Relaxed surfaces of ZnLiIn3Bi4 (R3m)

Miller indices refer to the conventional cell with roughly a = 9.4 Å, c = 11.5 Å. A slab's termination, or an adsorbate's site, needn't be the most stable one. Unless it was free, the lattice is the bulk crystal's, which may come from another functional.

A (01-12) slab (12 Bi, 9 In, 3 Li and 3 Zn atoms), relaxed in r2SCAN+rVV10 with the first 9 atoms held:
27
Lattice="6.6329 0 0 0 9.392 0 0 0 26.3421" pbc="T T F"
Bi 1.62 0 11.914
Li 4.978 0 11.991
In 3.253 2.462 11.972
In 3.253 6.93 11.972
Bi 1.499 4.696 12.223
Bi 5.041 2.416 14.324
Bi 5.041 6.976 14.324
In 0.107 0 14.428
Zn 6.59 4.696 14.412
Bi 1.216 0 6.997
Bi 1.5 4.696 7.139
In 2.837 2.197 7.861
In 2.837 7.195 7.861
Zn 0.299 0 9.543
Li 3.344 4.696 9.626
Bi 5.1 2.174 9.663
In 0.021 4.696 9.677
Bi 5.1 7.218 9.663
Li 4.623 4.696 16.288
Bi 1.647 4.696 16.542
In 3.29 2.212 16.751
In 3.29 7.18 16.751
Bi 1.463 0 16.96
Zn 5.859 0 18.584
In 6.334 4.696 18.693
Bi 4.746 2.35 19.284
Bi 4.746 7.042 19.284

A (10-11) slab (16 Bi, 12 In, 4 Li and 4 Zn atoms), relaxed in r2SCAN+rVV10 with the first 14 atoms held:
36
Lattice="9.3687 0 0 0 9.392 0 0 0 27.8756" pbc="T T F"
Bi 2.231 0 12.341
Bi 6.915 4.696 12.341
Bi 7.223 0 12.463
Bi 2.539 4.696 12.463
In 4.739 0 13.863
In 0.054 4.696 13.863
Zn 0.038 0 14.013
Zn 4.722 4.696 14.013
Li 2.296 0 15.616
Bi 9.314 2.28 15.561
Bi 4.63 2.416 15.561
Li 6.981 4.696 15.616
Bi 4.63 6.976 15.561
Bi 9.314 7.112 15.561
In 1.016 4.696 8.635
Bi 9.356 1.99 8.817
Bi 4.732 2.164 8.799
Zn 3.77 4.696 8.821
Bi 4.732 7.228 8.799
Bi 9.356 7.402 8.817
Li 2.516 0 8.875
Li 6.618 4.696 8.936
In 2.372 2.421 10.642
In 2.372 6.971 10.642
In 7.042 2.25 10.663
In 7.042 7.142 10.663
In 2.312 2.647 17.333
In 2.312 6.745 17.333
In 6.916 2.309 17.381
In 6.916 7.083 17.381
Bi 2.609 0 18.741
Bi 6.297 4.696 19.03
Bi 6.804 0 19.144
Zn 0.05 0 19.237
Bi 3.197 4.696 19.217
In 4.443 0 21.244
